Relaxed point defects in LiPrTiO4 (P4/nmm)

Each is one defect in a periodic cell, named by the atoms that it adds and removes. Nearby atoms may have rearranged, and its site needn't be the most stable one. Unless it was free, the lattice is the bulk crystal's, which may come from another functional.

Ti in place of one Li atom (Li15O64Pr16Ti17, charge +3), loosely relaxed in r2SCAN:
112
Lattice="7.4502 7.4502 0 -7.4502 7.4502 0 0 0 12.2077" pbc="T T T"
Li -0.93 4.653 0
Li 2.794 4.71 0.023
Li 2.795 8.378 -0.001
Li 2.794 12.047 0.024
Li -0.929 12.103 -0.001
O -0.918 2.766 0.707
O -0.945 6.541 0.707
O 2.796 6.529 0.715
O 6.531 6.541 0.707
O -0.942 10.215 0.707
O 2.793 10.227 0.716
O -4.655 6.745 0.822
O -4.656 10.015 0.822
Ti -0.946 2.786 2.5
Ti -0.915 6.521 2.499
Ti 2.795 6.537 2.494
Ti 6.503 6.52 2.5
Ti -0.914 10.235 2.499
Ti 2.794 10.22 2.494
Ti -4.655 6.516 2.801
Ti -4.656 10.241 2.801
O 0.913 2.775 3.039
O -0.93 4.654 2.98
O 2.795 4.654 2.955
O -2.774 6.531 3.039
O 0.933 6.52 2.992
O 4.656 6.52 2.993
O -0.916 8.378 3.009
O 2.794 8.379 2.994
O 6.507 8.378 3.008
O -2.773 10.225 3.039
O 0.933 10.236 2.993
O 4.656 10.237 2.993
O -0.93 12.103 2.98
O 2.794 12.103 2.955
O 0.913 13.982 3.039
O -4.655 8.378 3.202
Pr 0.816 0.93 4.718
Pr -2.776 4.608 4.661
Pr 0.917 4.698 4.663
Pr 4.674 4.706 4.662
Pr -2.673 8.374 4.719
Pr 0.951 8.381 4.671
Pr 4.635 8.375 4.669
Pr 0.915 12.053 4.661
O 2.799 2.867 5.052
O -4.658 6.437 5.053
O 2.791 6.524 5.148
O 2.797 10.236 5.148
O -0.942 2.784 5.173
O -0.917 6.519 5.174
O 6.513 6.522 5.174
O -0.924 10.236 5.174
O -2.796 4.647 7.031
O 0.935 4.661 7.032
O 4.655 4.664 7.032
O 0.937 12.091 7.031
O 0.946 8.38 7.054
O 4.647 8.376 7.054
O 0.868 0.93 7.151
O -2.73 8.377 7.152
Pr -0.981 2.817 7.542
Pr 2.796 2.898 7.488
Pr -4.658 6.411 7.488
Pr -0.879 6.493 7.541
Pr 2.793 6.543 7.534
Pr 6.475 6.489 7.542
Pr 2.798 10.211 7.534
Pr -0.882 10.264 7.541
O -4.655 8.379 9.023
O 0.945 2.809 9.17
O -0.93 4.654 9.227
O 2.795 4.664 9.187
O -2.806 6.497 9.17
O 0.937 6.516 9.218
O 4.654 6.515 9.217
O -0.925 8.378 9.224
O 2.796 8.378 9.208
O 6.516 8.378 9.223
O 0.938 10.241 9.217
O 4.653 10.241 9.219
O -2.806 10.26 9.17
O -0.93 12.103 9.227
O 2.796 12.092 9.186
O 0.946 13.948 9.171
Ti 0.928 0.928 9.405
Ti -2.789 8.379 9.405
Ti -2.799 4.638 9.705
Ti 0.939 4.668 9.706
Ti 4.652 4.668 9.705
Ti 0.954 8.378 9.707
Ti 4.637 8.378 9.708
Ti 0.939 12.088 9.705
O -6.307 8.379 11.382
O -3.001 8.379 11.383
O 0.96 4.636 11.498
O 4.629 4.638 11.498
O -2.821 4.671 11.498
O 0.942 8.38 11.485
O 4.648 8.377 11.486
O 0.962 12.119 11.498
Li 0.846 2.867 12.201
Li -2.71 6.438 12.204
Li 0.939 6.524 12.203
Li 4.649 6.521 12.201
Ti -4.654 8.38 12.194
Li -0.877 8.378 12.186
Li 6.457 8.379 12.198
Li 0.939 10.233 12.202
Li 4.648 10.235 12.201
Li -2.709 10.321 12.206
Li 0.847 13.889 12.201

Ti in place of one Pr atom (Li16O64Pr15Ti17, charge +1), loosely relaxed in r2SCAN:
112
Lattice="7.4502 7.4502 0 -7.4502 7.4502 0 0 0 12.2077" pbc="T T T"
Li -0.908 0.931 0.042
Li -2.772 2.78 0.037
Li 0.932 2.771 0.042
Li -0.916 4.635 0.044
Li 2.781 4.635 0.037
Li -4.669 4.679 0.038
Li -6.519 6.542 0.041
Li -2.815 6.533 0.04
Li 4.679 6.533 0.043
Li -4.678 8.381 0.042
Li -2.814 10.23 0.035
Li -0.916 12.129 0.045
O -0.91 6.541 0.696
O 2.773 6.54 0.697
O -0.91 10.223 0.697
O 2.774 10.225 0.698
O -0.872 2.733 0.846
O -4.716 6.578 0.846
O 6.58 6.579 0.848
O -4.714 10.185 0.843
Ti -0.905 6.546 2.477
Ti 2.767 6.545 2.478
Ti -0.905 10.217 2.479
Ti 2.768 10.218 2.48
Ti -0.953 2.817 2.633
Ti 2.817 2.816 2.63
Ti -4.634 6.496 2.633
Ti 6.497 6.496 2.635
O -0.89 4.666 2.944
O -2.784 6.56 2.947
O -0.888 12.097 2.947
O 2.751 4.666 2.95
O 0.931 6.533 3.018
O 4.647 6.562 2.95
O -0.918 8.381 3.017
O 2.779 8.381 3.014
O -2.784 10.201 2.951
O 0.931 10.229 3.015
O 4.647 10.201 2.954
O 2.751 12.097 2.954
O -0.812 0.932 3.305
O 0.932 2.678 3.297
O -6.518 6.636 3.306
O -4.774 8.382 3.295
Ti 0.93 0.933 4.267
Pr -2.793 4.654 4.677
Pr 0.929 4.686 4.717
Pr -2.762 8.382 4.717
Pr 0.927 8.381 4.696
Pr 4.625 8.384 4.715
Pr -2.796 12.1 4.674
Pr 0.931 12.072 4.717
O -1.115 3 5.147
O -4.449 6.336 5.147
O 6.32 6.319 5.146
O -4.464 10.433 5.148
O -0.921 6.527 5.182
O 2.786 6.539 5.182
O -0.912 10.237 5.182
O 2.776 10.224 5.181
O 0.925 0.925 6.07
O -2.795 4.655 7.082
O 0.936 4.691 7.058
O 4.654 4.658 7.081
O -2.759 8.384 7.059
O 0.931 8.382 7.097
O 4.627 8.382 7.056
O 0.935 12.076 7.056
Pr -1.002 2.86 7.466
Pr 2.865 2.865 7.469
Pr -4.59 6.447 7.468
Pr -0.994 13.904 7.468
Pr -0.916 6.531 7.564
Pr 2.779 6.526 7.567
Pr -0.925 10.234 7.563
Pr 2.791 10.241 7.563
O -0.888 0.932 9.034
O 0.932 2.753 9.03
O -6.517 6.562 9.034
O -4.697 8.382 9.031
O -2.783 2.797 9.205
O -0.934 4.647 9.196
O 2.799 4.647 9.204
O -4.652 4.666 9.204
O -2.801 6.516 9.198
O 0.931 6.501 9.238
O 4.668 6.516 9.198
O -0.948 8.382 9.236
O 2.813 8.383 9.23
O -2.802 10.248 9.205
O 0.933 10.263 9.231
O -0.934 12.117 9.195
Ti 0.933 0.933 9.67
Ti 0.932 4.617 9.66
Ti -2.792 4.657 9.715
Ti 4.659 4.658 9.715
Ti -2.833 8.381 9.659
Ti 0.933 8.383 9.684
Ti 4.697 8.381 9.66
Ti 0.932 12.147 9.659
O 0.934 0.934 11.449
O -2.871 8.379 11.45
O 0.929 12.182 11.449
O 0.929 4.578 11.45
O -2.79 4.659 11.508
O 4.661 4.66 11.508
O 0.936 8.386 11.461
O 4.732 8.378 11.45
Li 0.931 6.511 12.118
Li -0.939 8.382 12.118
Li 2.804 8.382 12.123
Li 0.932 10.254 12.122

Ti in place of one Pr atom (Li16O64Pr15Ti17, charge +2, atomic moments summing to 0.9 μB), loosely relaxed in r2SCAN:
112
Lattice="7.4502 7.4502 0 -7.4502 7.4502 0 0 0 12.2077" pbc="T T T"
Li -0.911 0.931 0.033
Li -2.777 2.779 0.031
Li 0.932 2.774 0.034
Li -0.916 4.64 0.037
Li 2.781 4.639 0.034
Li -4.67 4.674 0.034
Li -6.519 6.539 0.032
Li -2.81 6.534 0.034
Li 4.674 6.533 0.034
Li -4.675 8.382 0.033
Li -2.81 10.229 0.031
Li -0.916 12.124 0.037
O -0.914 6.538 0.697
O 2.777 6.538 0.696
O -0.912 10.226 0.696
O 2.776 10.226 0.698
O -0.875 2.737 0.834
O -4.712 6.576 0.834
O 6.575 6.575 0.836
O -4.712 10.187 0.836
Ti -0.905 6.546 2.474
Ti 2.768 6.546 2.473
Ti -0.905 10.217 2.473
Ti 2.768 10.218 2.475
Ti -0.959 2.823 2.612
Ti 2.823 2.823 2.614
Ti -4.627 6.49 2.612
Ti 6.491 6.49 2.615
O -0.891 4.664 2.954
O 2.755 4.664 2.954
O 0.932 6.534 3.011
O -2.787 6.558 2.958
O 4.65 6.558 2.959
O -0.918 8.382 3.011
O 2.781 8.382 3.009
O -2.786 10.205 2.959
O 0.932 10.23 3.009
O 4.65 10.205 2.961
O -0.891 12.1 2.954
O 2.754 12.1 2.957
O -0.819 0.932 3.3
O 0.931 2.682 3.296
O -6.518 6.631 3.298
O -4.767 8.382 3.298
Ti 0.932 0.932 4.202
Pr -2.794 4.658 4.68
Pr 0.937 4.71 4.716
Pr 4.655 4.656 4.679
Pr -2.739 8.385 4.714
Pr 0.929 8.384 4.692
Pr 4.605 8.377 4.713
Pr 0.928 12.05 4.717
O -1.129 3.006 5.155
O 2.997 3.001 5.156
O -4.451 6.317 5.155
O -0.919 6.529 5.178
O 2.783 6.537 5.179
O -0.917 10.235 5.178
O 2.78 10.225 5.178
O -1.133 13.758 5.156
O -6.519 8.38 6.015
O -2.794 4.651 7.067
O 0.933 4.691 7.056
O -2.763 8.386 7.056
O 0.932 8.377 7.092
O 4.628 8.385 7.056
O -2.793 12.105 7.069
O 0.933 12.081 7.056
Pr -0.996 2.862 7.506
Pr 2.863 2.869 7.497
Pr -4.586 6.447 7.507
Pr 6.449 6.45 7.497
Pr -0.917 6.533 7.564
Pr 2.781 6.528 7.567
Pr -0.914 10.231 7.565
Pr 2.776 10.236 7.564
O -0.889 0.931 9.042
O 0.933 2.752 9.039
O -6.518 6.562 9.04
O -4.696 8.383 9.039
O -2.784 2.799 9.204
O -0.935 4.647 9.2
O 2.8 4.647 9.204
O -4.65 4.666 9.205
O -2.801 6.514 9.201
O 0.932 6.502 9.239
O 4.667 6.514 9.201
O -0.947 8.382 9.237
O 2.812 8.382 9.233
O -2.802 10.25 9.203
O 0.932 10.261 9.236
O -0.936 12.117 9.2
Ti 0.933 0.932 9.682
Ti 0.933 4.625 9.667
Ti -2.792 4.657 9.728
Ti 4.658 4.657 9.727
Ti -2.824 8.382 9.666
Ti 0.933 8.382 9.694
Ti 4.688 8.38 9.667
Ti 0.931 12.138 9.666
O 0.934 0.934 11.458
O 0.93 4.583 11.453
O -2.79 4.659 11.515
O 4.66 4.658 11.514
O -2.866 8.38 11.452
O 0.934 8.385 11.468
O 4.727 8.379 11.453
O 0.93 12.177 11.453
Li 0.931 6.512 12.124
Li -0.938 8.382 12.123
Li 2.802 8.382 12.127
Li 0.932 10.252 12.126
